Relaxed structures from a DFT study of these cases:
- Ag (Fm-3m)
- pseudomorphic Ag on Al(111)

They can include metastable forms and reference structures, such as a clean host or a free molecule. Learned potentials proposed many of the starting structures, and made any amorphous part.

A clean slab (Al8), relaxed in r2SCAN+rVV10 with the first 2 atoms held:
8
Lattice="2.821 0 0 1.4105 2.4431 0 0 0 38.1" pbc="T T F"
Al 1.41 0.814 2
Al 2.821 1.629 4.303
Al 0 0 6.603
Al 1.41 0.814 8.914
Al 2.821 1.629 11.217
Al 0 0 13.528
Al 1.41 0.814 15.827
Al 2.821 1.629 18.157

Whole layers (AgAl8), relaxed in r2SCAN+rVV10 with the first 2 atoms held:
9
Lattice="2.821 0 0 1.4105 2.4431 0 0 0 38.1" pbc="T T F"
Al 1.41 0.814 2
Al 2.821 1.629 4.303
Al 0 0 6.601
Al 1.411 0.814 8.911
Al 2.821 1.629 11.219
Al 1.411 2.443 13.516
Al 1.411 0.814 15.817
Al 2.821 1.628 18.11
Ag 1.41 2.442 20.367

Whole layers (AgAl8), relaxed in r2SCAN+rVV10 with the first 2 atoms held:
9
Lattice="2.821 0 0 1.4105 2.4431 0 0 0 38.1" pbc="T T F"
Al 1.41 0.814 2
Al 2.821 1.629 4.303
Al 0 0 6.602
Al 1.41 0.815 8.91
Al 2.821 1.63 11.22
Al 2.821 0.001 13.515
Al 1.411 0.816 15.82
Al 2.821 1.63 18.114
Ag 1.41 0.816 20.378

A clean slab (Al8), relaxed in PBEsol with the first 2 atoms held:
8
Lattice="2.8386 0 0 1.4193 2.4583 0 0 0 38.337" pbc="T T F"
Al 1.419 0.819 2.012
Al 2.839 1.639 4.33
Al 0 0 6.642
Al 1.419 0.819 8.965
Al 2.839 1.639 11.284
Al 0 0 13.607
Al 1.419 0.819 15.919
Al 2.839 1.639 18.26

Whole layers (AgAl8), relaxed in PBEsol with the first 2 atoms held:
9
Lattice="2.8386 0 0 1.4193 2.4583 0 0 0 38.337" pbc="T T F"
Al 1.419 0.819 2.012
Al 2.839 1.639 4.33
Al 0 0 6.643
Al 1.419 0.82 8.969
Al 2.839 1.639 11.295
Al 0 0.001 13.607
Al 1.42 0.82 15.918
Al 2.839 1.64 18.223
Ag 0.001 0.001 20.437

A clean slab (Al8), relaxed in rev-vdW-DF2 with the first 2 atoms held:
8
Lattice="2.8594 0 0 1.4297 2.4763 0 0 0 38.6185" pbc="T T F"
Al 1.43 0.826 2.027
Al 2.859 1.651 4.362
Al 0 0 6.687
Al 1.43 0.826 9.024
Al 2.859 1.651 11.363
Al 0 0 13.7
Al 1.43 0.826 16.026
Al 2.859 1.651 18.389

Whole layers (AgAl8), relaxed in rev-vdW-DF2 with the first 2 atoms held:
9
Lattice="2.8594 0 0 1.4297 2.4763 0 0 0 38.6185" pbc="T T F"
Al 1.43 0.826 2.027
Al 2.859 1.651 4.362
Al 2.859 0.002 6.689
Al 1.43 0.83 9.033
Al 2.859 1.657 11.377
Al 2.859 0.008 13.704
Al 1.43 0.834 16.031
Al 2.859 1.66 18.351
Ag 2.859 0.01 20.612

A clean slab (Al8), relaxed in RPBE with the first 2 atoms held:
8
Lattice="2.8748 0 0 1.4374 2.4897 0 0 0 38.8269" pbc="T T F"
Al 1.437 0.83 2.038
Al 2.875 1.66 4.385
Al 0 0 6.723
Al 1.437 0.83 9.074
Al 2.875 1.66 11.424
Al 0 0 13.775
Al 1.437 0.83 16.113
Al 2.875 1.66 18.484

Whole layers (AgAl8), relaxed in RPBE with the first 2 atoms held:
9
Lattice="2.8748 0 0 1.4374 2.4897 0 0 0 38.8269" pbc="T T F"
Al 1.437 0.83 2.038
Al 2.875 1.66 4.385
Al 0 0 6.726
Al 1.437 0.83 9.081
Al 2.875 1.66 11.437
Al 2.875 0.001 13.778
Al 1.437 0.83 16.119
Al 2.875 1.66 18.456
Ag 2.875 0.001 20.779

Whole layers (Ag2Al8), relaxed in r2SCAN+rVV10 with the first 2 atoms held:
10
Lattice="2.821 0 0 1.4105 2.4431 0 0 0 38.1" pbc="T T F"
Al 1.41 0.814 2
Al 2.821 1.629 4.303
Al 1.411 2.44 6.604
Al 1.411 0.809 8.912
Al 2.821 1.621 11.214
Al 1.411 2.432 13.518
Al 1.411 0.801 15.816
Al 2.821 1.614 18.112
Ag 1.41 2.425 20.352
Ag 1.41 0.795 22.766

Whole layers (Ag2Al8), relaxed in r2SCAN+rVV10 with the first 2 atoms held:
10
Lattice="2.821 0 0 1.4105 2.4431 0 0 0 38.1" pbc="T T F"
Al 1.41 0.814 2
Al 2.821 1.629 4.303
Al 2.821 0.005 6.604
Al 1.41 0.825 8.913
Al 2.821 1.644 11.215
Al 2.821 0.021 13.519
Al 1.411 0.839 15.818
Al 2.821 1.658 18.113
Ag 2.821 0.036 20.355
Ag 2.821 1.667 22.768

Whole layers (Ag2Al8), relaxed in PBEsol with the first 2 atoms held:
10
Lattice="2.8386 0 0 1.4193 2.4583 0 0 0 38.337" pbc="T T F"
Al 1.419 0.819 2.012
Al 2.839 1.639 4.33
Al 1.419 2.457 6.642
Al 1.42 0.817 8.964
Al 2.839 1.634 11.28
Al 1.42 2.452 13.598
Al 1.42 0.811 15.907
Al 2.84 1.629 18.211
Ag 1.421 2.447 20.411
Ag 1.421 0.809 22.781

Whole layers (Ag2Al8), relaxed in rev-vdW-DF2 with the first 2 atoms held:
10
Lattice="2.8594 0 0 1.4297 2.4763 0 0 0 38.6185" pbc="T T F"
Al 1.43 0.826 2.027
Al 2.859 1.651 4.362
Al 1.43 2.474 6.686
Al 1.43 0.821 9.022
Al 2.859 1.643 11.353
Al 1.43 2.466 13.685
Al 1.43 0.813 16.008
Al 2.859 1.636 18.324
Ag 1.43 2.459 20.559
Ag 1.43 0.808 22.978

Whole layers (Ag2Al8), relaxed in RPBE with the first 2 atoms held:
10
Lattice="2.8748 0 0 1.4374 2.4897 0 0 0 38.8269" pbc="T T F"
Al 1.437 0.83 2.038
Al 2.875 1.66 4.385
Al 1.437 2.488 6.723
Al 1.437 0.827 9.071
Al 2.875 1.656 11.415
Al 1.437 2.485 13.758
Al 1.437 0.824 16.095
Al 2.875 1.653 18.429
Ag 1.437 2.481 20.718
Ag 1.437 0.82 23.238

Whole layers (Ag3Al8), relaxed in r2SCAN+rVV10 with the first 2 atoms held:
11
Lattice="2.821 0 0 1.4105 2.4431 0 0 0 38.1" pbc="T T F"
Al 1.41 0.814 2
Al 2.821 1.629 4.303
Al 2.821 0.001 6.605
Al 1.411 0.815 8.92
Al 2.821 1.63 11.23
Al 2.821 0.001 13.539
Al 1.411 0.815 15.844
Al 2.821 1.628 18.14
Ag 1.41 2.442 20.389
Ag 1.41 0.81 22.792
Ag 2.821 1.622 25.19

Whole layers (Ag3Al8), relaxed in r2SCAN+rVV10 with the first 2 atoms held:
11
Lattice="2.821 0 0 1.4105 2.4431 0 0 0 38.1" pbc="T T F"
Al 1.41 0.814 2
Al 2.821 1.629 4.303
Al 1.411 2.441 6.604
Al 1.41 0.81 8.918
Al 2.821 1.622 11.228
Al 1.411 2.434 13.536
Al 1.41 0.803 15.841
Al 2.821 1.616 18.137
Ag 1.41 2.428 20.384
Ag 1.41 0.796 22.79
Ag 1.41 2.423 25.191

Whole layers (Ag3Al8), relaxed in PBEsol with the first 2 atoms held:
11
Lattice="2.8386 0 0 1.4193 2.4583 0 0 0 38.337" pbc="T T F"
Al 1.419 0.819 2.012
Al 2.839 1.639 4.33
Al 2.838 0.001 6.641
Al 1.418 0.822 8.966
Al 2.836 1.643 11.289
Al 2.835 0.006 13.611
Al 1.416 0.827 15.923
Al 2.834 1.647 18.223
Ag 2.834 0.01 20.43
Ag 1.414 0.83 22.801
Ag 2.833 1.649 25.152

Whole layers (Ag3Al8), relaxed in rev-vdW-DF2 with the first 2 atoms held:
11
Lattice="2.8594 0 0 1.4297 2.4763 0 0 0 38.6185" pbc="T T F"
Al 1.43 0.826 2.027
Al 2.859 1.651 4.362
Al 1.43 2.472 6.688
Al 1.43 0.816 9.03
Al 2.859 1.636 11.37
Al 1.43 2.456 13.709
Al 1.43 0.8 16.037
Al 2.859 1.621 18.351
Ag 1.43 2.443 20.595
Ag 1.43 0.785 23.006
Ag 2.859 1.606 25.412

Whole layers (Ag3Al8), relaxed in RPBE with the first 2 atoms held:
11
Lattice="2.8748 0 0 1.4374 2.4897 0 0 0 38.8269" pbc="T T F"
Al 1.437 0.83 2.038
Al 2.875 1.66 4.385
Al 2.875 0.004 6.725
Al 1.438 0.839 9.08
Al 2.875 1.674 11.433
Al 2.875 0.019 13.784
Al 1.438 0.853 16.128
Al 2.875 1.687 18.462
Ag 2.875 0.032 20.76
Ag 1.438 0.866 23.261
Ag 2.875 1.698 25.769

Whole layers (AgAl8), relaxed in r2SCAN+rVV10 with the first 2 atoms held:
9
Lattice="2.821 0 0 1.4105 2.4431 0 0 0 38.1" pbc="T T F"
Al 1.41 0.814 2
Al 2.821 1.629 4.303
Al 0 0 6.605
Al 1.411 0.815 8.918
Al 2.821 1.63 11.232
Al 2.821 0.001 13.532
Al 1.411 0.816 15.832
Ag 2.821 1.629 18.137
Al 0 0 20.494

Whole layers (AgAl8), relaxed in r2SCAN+rVV10 with the first 2 atoms held:
9
Lattice="2.821 0 0 1.4105 2.4431 0 0 0 38.1" pbc="T T F"
Al 1.41 0.814 2
Al 2.821 1.629 4.303
Al 2.821 0.005 6.605
Al 1.411 0.825 8.92
Al 2.821 1.646 11.233
Al 2.821 0.021 13.535
Al 1.41 0.839 15.833
Ag 2.821 1.659 18.138
Al 1.41 0.843 20.5

Whole layers (AgAl8), relaxed in PBEsol with the first 2 atoms held:
9
Lattice="2.8386 0 0 1.4193 2.4583 0 0 0 38.337" pbc="T T F"
Al 1.419 0.819 2.012
Al 2.839 1.639 4.33
Al 0 0.001 6.642
Al 1.419 0.821 8.966
Al 2.839 1.641 11.293
Al 2.839 0.003 13.603
Al 1.419 0.823 15.908
Ag 2.839 1.643 18.181
Al 2.839 0.004 20.517

Whole layers (AgAl8), relaxed in rev-vdW-DF2 with the first 2 atoms held:
9
Lattice="2.8594 0 0 1.4297 2.4763 0 0 0 38.6185" pbc="T T F"
Al 1.43 0.826 2.027
Al 2.859 1.651 4.362
Al 0 0 6.686
Al 1.43 0.825 9.024
Al 2.859 1.651 11.365
Al 0 0 13.688
Al 1.43 0.825 16.004
Ag 2.859 1.65 18.307
Al 1.43 2.476 20.692

Whole layers (AgAl8), relaxed in RPBE with the first 2 atoms held:
9
Lattice="2.8748 0 0 1.4374 2.4897 0 0 0 38.8269" pbc="T T F"
Al 1.437 0.83 2.038
Al 2.875 1.66 4.385
Al 1.437 2.489 6.724
Al 1.437 0.829 9.077
Al 2.875 1.659 11.432
Al 1.437 2.488 13.771
Al 1.437 0.828 16.107
Ag 2.875 1.658 18.466
Al 1.437 2.488 20.89
